Relaxed surfaces of LaMnCuP2 (I-4m2)

Miller indices refer to the conventional cell with roughly a = 3.9 Å, c = 11.2 Å. A slab's termination, or an adsorbate's site, needn't be the most stable one. Unless it was free, the lattice is the bulk crystal's, which may come from another functional.

A (103) slab (8 Cu, 8 La, 8 Mn and 16 P atoms), relaxed in r2SCAN with the first 20 atoms held:
40
Lattice="7.7463 0 0 1.9393 8.3402 0 0 0 25.366" pbc="T T F"
Mn 3.874 7.789 10.599
Mn 7.747 7.789 10.599
P 3.873 5.446 11.024
P 7.746 5.446 11.024
La 1.936 2.944 11.294
La 5.809 2.944 11.294
P 3.871 0.442 11.563
P 7.745 0.442 11.563
Cu 1.937 6.44 11.988
Cu 5.81 6.44 11.988
Mn 3.872 5.091 13.378
Mn 7.745 5.091 13.378
P 3.871 2.748 13.803
P 7.745 2.748 13.803
La 1.934 0.246 14.072
La 5.807 0.246 14.072
P 1.936 6.084 14.342
P 5.809 6.084 14.342
Cu 1.935 3.742 14.767
Cu 5.808 3.742 14.767
Mn 1.941 1.975 7.848
Mn 5.814 1.975 7.848
P 3.878 7.94 8.206
P 7.751 7.94 8.206
P 3.878 3.173 8.487
P 7.751 3.173 8.487
La 1.938 5.674 8.706
La 5.811 5.674 8.706
Cu 3.876 0.661 9.119
Cu 7.75 0.661 9.119
Mn 3.869 2.404 16.257
Mn 7.743 2.404 16.257
La 3.872 5.809 16.699
La 7.745 5.809 16.699
P 1.933 8.318 16.793
P 5.806 8.318 16.793
P 1.935 3.504 17.141
P 5.808 3.504 17.141
Cu 1.931 1.032 17.223
Cu 5.804 1.032 17.223

A (001) slab (4 Cu, 4 La, 4 Mn and 8 P atoms), relaxed in r2SCAN:
20
Lattice="5.4788 0 0 0 5.4762 0 0 0 27.6075" pbc="T T F"
La 2.739 2.738 8.373
P 2.739 0 9.373
P 0 2.738 9.371
Mn 4.153 1.326 10.804
Cu 1.359 1.359 10.802
Cu 4.119 4.117 10.803
Mn 1.326 4.151 10.804
P 2.739 2.738 12.14
P 0 0 12.238
La 2.739 0 13.802
La 0 2.738 13.805
P 2.739 2.738 15.37
P 0 0 15.467
Mn 1.413 1.413 16.803
Cu 4.099 1.379 16.805
Cu 1.38 4.097 16.805
Mn 4.065 4.064 16.803
P 2.739 0 18.236
P 0 2.738 18.235
La 0 0 19.235

A (105) slab (12 Cu, 12 La, 12 Mn and 24 P atoms, net moment 0.2 μB), relaxed in r2SCAN with the first 22 atoms held:
60
Lattice="7.7463 0 0 -1.9321 11.3826 0 0 0 27.8565" pbc="T T F"
La 1.936 1.498 11.892
La 5.809 1.498 11.892
P 0 3.99 12.241
P 3.873 3.99 12.241
Mn 0.001 6.366 12.401
Mn 3.874 6.366 12.401
Cu 1.937 4.718 13.419
Cu 5.81 4.718 13.419
P 1.937 7.094 13.579
P 5.811 7.094 13.579
La 0.002 9.586 13.928
La 3.875 9.586 13.928
P -0.002 0.696 14.277
P 3.871 0.696 14.277
Mn -0.001 3.071 14.437
Mn 3.872 3.071 14.437
Cu 1.935 1.424 15.455
Cu 5.808 1.424 15.455
P 1.936 3.799 15.615
P 5.809 3.799 15.615
La 0 6.291 15.964
La 3.873 6.291 15.964
La 5.82 8.6 8.16
P 0.013 10.653 8.242
P 3.887 10.659 8.244
Mn 1.951 1.599 8.321
Mn 5.81 1.604 8.33
P 0.012 2.566 9.234
P 3.877 2.581 9.23
Cu 3.88 0.022 9.368
Cu 0.01 0.089 9.406
La 1.942 4.822 10.057
La 5.812 4.795 10.1
P -0.029 7.178 10.086
P 3.914 7.18 10.086
Mn 0.076 9.625 10.37
Mn 3.809 9.625 10.368
Cu 1.942 7.917 11.282
Cu 5.815 7.971 11.335
P 5.816 10.363 11.523
P 1.944 10.383 11.576
P 5.818 8.763 16.335
P 1.941 8.743 16.367
Mn 5.808 11.154 16.468
Mn 1.938 11.158 16.588
Cu 0.016 9.46 17.521
Cu 3.862 9.461 17.521
P 1.886 0.557 17.765
P 5.852 0.56 17.765
La 0.004 2.994 17.796
La 3.868 2.965 17.842
Mn 5.81 7.578 18.453
P 5.803 5.142 18.6
P 1.933 5.171 18.568
Mn 1.933 7.727 18.6
Cu 0.004 6.082 19.174
Cu 3.859 6.081 19.167
P -0.053 8.378 19.646
P 3.928 8.374 19.641
La 5.808 10.48 19.697

A (116) slab (8 Cu, 8 La, 8 Mn and 16 P atoms), relaxed in r2SCAN:
40
Lattice="5.4788 0 0 0 10.1627 0 0 0 27.5515" pbc="T T F"
P 2.804 7.844 7.811
Mn 1.447 5.901 8.057
P 2.757 3.874 8.297
La 2.741 0.66 8.367
Cu 3.958 5.838 8.429
P 0.008 0.107 9.335
Cu 1.419 8.192 9.695
Mn 4.201 8.214 9.681
La 5.461 3.198 9.832
P 0.064 6.265 9.988
P 2.695 2.178 11.072
Cu 4.11 0.281 11.315
Mn 1.33 0.232 11.359
La 2.718 5.335 11.41
P 2.76 8.516 11.641
P 5.46 4.386 12.655
Cu 1.34 2.445 12.993
Mn 4.085 2.461 12.975
La 5.465 7.557 12.981
P 5.45 0.532 13.282
P 2.71 6.605 14.27
Mn 1.345 4.675 14.577
Cu 4.079 4.692 14.558
La 2.726 9.743 14.571
P 2.72 2.75 14.896
P 0.02 8.784 15.911
La 5.457 1.801 16.144
Cu 1.37 6.856 16.236
Mn 4.069 6.905 16.193
P 5.434 4.959 16.479
P 2.803 0.871 17.564
La 2.722 3.938 17.718
Mn 1.461 9.084 17.871
Cu 4.158 9.106 17.856
P 2.747 7.029 18.216
Cu 1.218 1.296 19.123
La 0.001 6.476 19.185
P 0.018 3.26 19.251
Mn 4.185 1.234 19.496
P 0.064 9.454 19.741
